Relaxed structures: GaAs0.125P0.875/Al0.6875Ga0.3125As0.125P0.875 on GaAs(001)

Each layer is strained to the substrate's lattice, and an alloy is one quasirandom cell.

A superlattice of the two layers (Al18As6Ga30P42), relaxed in r2SCAN:
96
Lattice="7.9917 0 0 0 7.9917 0 0 0 31.8098" pbc="T T T"
Ga 4.042 -0.001 0.618
Ga 7.988 4.011 0.646
Ga 7.948 7.976 0.604
Ga 4 3.997 0.657
P 1.99 4.006 1.967
P 6.002 4.005 1.972
As 1.991 7.982 1.966
P 6.003 7.983 1.969
Ga 1.951 2.043 3.3
Ga 6.04 2 3.269
Ga 1.995 5.95 3.338
Ga 5.997 5.992 3.308
As 4.002 2.004 4.636
P 7.985 2.006 4.642
P 4.002 5.987 4.64
P 7.986 5.987 4.641
Ga 4.002 4.039 5.997
Ga 7.985 3.999 5.966
Ga 3.995 7.948 5.987
Ga 0.001 7.989 5.955
P 1.993 4.003 7.29
P 6 4.003 7.289
P 1.992 7.985 7.288
P 6 7.985 7.286
Ga 1.999 1.997 8.601
Ga 5.993 2.005 8.591
Ga 1.992 5.995 8.61
Ga 6 5.988 8.601
P 4.003 2.004 9.913
P 7.985 2.003 9.912
P 4.003 5.989 9.915
P 7.985 5.989 9.91
Ga 4.041 0.002 11.217
Ga 3.998 3.996 11.244
Ga 7.989 4.004 11.232
Ga 7.949 7.985 11.204
P 1.99 4.004 12.557
P 6.002 4.002 12.554
As 1.991 7.987 12.566
P 6.003 7.987 12.562
Ga 1.951 2.048 13.899
Ga 6.038 2.004 13.859
Ga 1.997 5.947 13.935
Ga 5.995 5.988 13.894
As 4.006 2.009 15.241
P 7.98 2.01 15.243
P 4.006 5.982 15.236
P 7.982 5.983 15.241
Al 7.986 7.989 16.542
Al 4.007 4.039 16.602
Al 7.98 4 16.567
Al 4 7.948 16.574
P 1.99 4.008 17.883
P 6.001 4.007 17.911
P 1.991 7.981 17.857
P 5.999 7.981 17.884
Ga 2.001 1.986 19.177
Al 5.991 1.992 19.197
Al 1.988 6.007 19.201
Al 6.002 6 19.224
P 0.009 1.988 20.494
P 3.986 1.989 20.508
P 0.008 6.004 20.529
P 3.986 6.004 20.512
Ga 0.005 0.015 21.843
Al 0.046 3.982 21.804
Ga 3.949 3.993 21.817
Ga 3.989 0.003 21.851
P 1.991 0.009 23.175
P 6 0.007 23.168
P 1.989 3.985 23.174
As 6.002 3.987 23.167
Al 1.996 1.993 24.506
Ga 5.995 1.952 24.54
Al 1.956 5.997 24.47
Al 6.035 6.037 24.513
P 0.01 1.987 25.847
P 3.985 1.986 25.844
As 3.983 6.004 25.848
P 0.012 6.003 25.85
Al 0.011 0.006 27.181
Al 3.987 0.046 27.214
Al 3.994 3.949 27.189
Al 0.004 3.989 27.158
P 1.992 0.011 28.52
P 6.002 0.01 28.502
P 1.993 3.984 28.496
P 6.002 3.986 28.477
Ga 1.989 2.002 29.841
Al 6.004 2.01 29.811
Al 2.003 5.989 29.814
Al 5.99 5.982 29.791
P 4.008 2.009 31.13
P 7.981 2.009 31.143
P 4.007 5.983 31.119
P 7.982 5.982 31.099
